Relaxed structures: BaTi0.5Ge0.5O3/KNbO3 on BaTi0.5Ge0.5O3(001)

Each layer is strained to the substrate's lattice, and an alloy is one ordered cell. In a superlattice, the layers' middles were held while the interfaces relaxed.

Bulk KNbO3, strained in its (001) plane, started from a⁻a⁻c⁻ tilts (KNbO3), relaxed in r2SCAN:
{"group": "P4/mmm", "cell": {"a": 3.956, "c": 4.012}, "sites": [["K", "1d", 0.5, 0.5, 0.5], ["Nb", "1a", 0, 0, 0], ["O", "1b", 0, 0, 0.5], ["O", "2f", 0, 0.5, 0]]}

A superlattice of the two layers (11 Ba, 5 Ge, 13 K, 13 Nb, 72 O and 6 Ti atoms), relaxed in r2SCAN:
120
Lattice="5.595 0 0 0 5.595 0 0 0 47.7755" pbc="T T T"
O 1.428 1.394 0.009
O 4.239 1.389 0.012
O 1.428 4.201 0.008
O 4.24 4.208 0.012
O 0.004 0 2.019
Ba 2.786 0 2.008
O 2.808 2.798 2.01
Ba 5.585 2.797 2.007
Ge 5.591 0 3.957
O 1.38 1.38 3.963
O 4.217 1.378 3.964
Ti 2.794 2.797 3.974
O 1.38 4.215 3.963
O 4.217 4.217 3.964
O 0.001 0 5.898
Ba 2.797 0 5.933
Ba 5.594 2.798 5.933
O 2.798 2.798 5.967
Ti 0 0 7.891
O 1.418 1.418 7.891
O 4.177 1.418 7.891
Ge 2.798 2.797 7.891
O 1.418 4.177 7.891
O 4.177 4.177 7.891
O 2.798 2.798 9.836
O 0 0 9.892
Ba 2.798 0 9.864
Ba 0 2.797 9.864
Ge 0 0 11.837
O 1.38 1.38 11.837
O 4.215 1.38 11.837
Ti 2.798 2.797 11.837
O 1.38 4.215 11.837
O 4.215 4.215 11.837
O 0 0 13.781
Ba 2.798 0 13.809
Ba 0 2.797 13.809
O 2.798 2.797 13.837
Ti 5.594 0 15.787
O 1.42 1.419 15.782
O 4.174 1.419 15.782
Ge 2.797 2.798 15.772
O 1.42 4.176 15.782
O 4.174 4.176 15.782
O 2.796 2.798 17.727
Ba 5.594 2.798 17.744
Ba 2.797 0 17.777
O 5.594 0 17.775
Ge 5.594 0 19.731
O 1.368 1.39 19.724
O 4.221 1.389 19.724
Ti 2.796 2.798 19.688
O 1.369 4.206 19.724
O 4.221 4.206 19.724
K 2.789 0.002 21.626
Ba 5.587 2.799 21.616
O 5.594 0 21.699
O 2.8 2.797 21.743
Nb 5.556 0.008 23.704
O 1.412 1.395 23.709
O 4.227 1.411 23.71
Nb 2.758 2.806 23.696
O 1.409 4.193 23.709
O 4.23 4.175 23.711
K 2.807 0.002 25.713
O 5.59 0 25.701
K 0.013 2.799 25.728
O 2.791 2.797 25.725
Nb 0.086 0 27.724
O 1.362 1.406 27.719
O 4.162 1.389 27.719
Nb 2.885 2.798 27.713
O 1.362 4.19 27.719
O 4.162 4.207 27.719
K 2.815 0 29.731
O 5.587 0 29.722
K 0.017 2.798 29.731
O 2.789 2.798 29.727
Nb 0 0 31.729
O 1.398 1.399 31.728
O 4.196 1.398 31.73
Nb 2.798 2.797 31.729
O 1.4 4.197 31.728
O 4.197 4.196 31.73
O 0.001 0 33.735
K 2.797 0 33.735
K 0 2.797 33.735
O 2.797 2.798 33.735
Nb 0 0 35.741
O 1.398 1.399 35.742
O 4.196 1.398 35.74
Nb 2.798 2.797 35.741
O 1.4 4.197 35.742
O 4.197 4.196 35.74
K 2.798 0 37.747
O 5.594 0 37.747
K 0 2.798 37.747
O 2.798 2.797 37.747
O 1.44 1.394 39.749
Nb 2.722 2.797 39.704
O 1.44 4.201 39.749
Nb 5.516 0 39.792
O 4.227 1.414 39.752
O 4.227 4.182 39.753
O 0.005 0 41.739
K 2.793 0.001 41.752
K 0.007 2.797 41.751
O 2.797 2.798 41.759
Nb 2.876 2.798 43.679
Nb 0.079 0 43.837
O 1.367 1.411 43.763
O 4.162 1.389 43.756
O 1.369 4.187 43.763
O 4.164 4.203 43.756
K 2.807 0.001 45.77
O 5.592 0 45.765
O 2.804 2.798 45.759
K 5.593 2.796 45.77
Nb 2.735 2.798 47.663
Ti 5.512 0 47.753
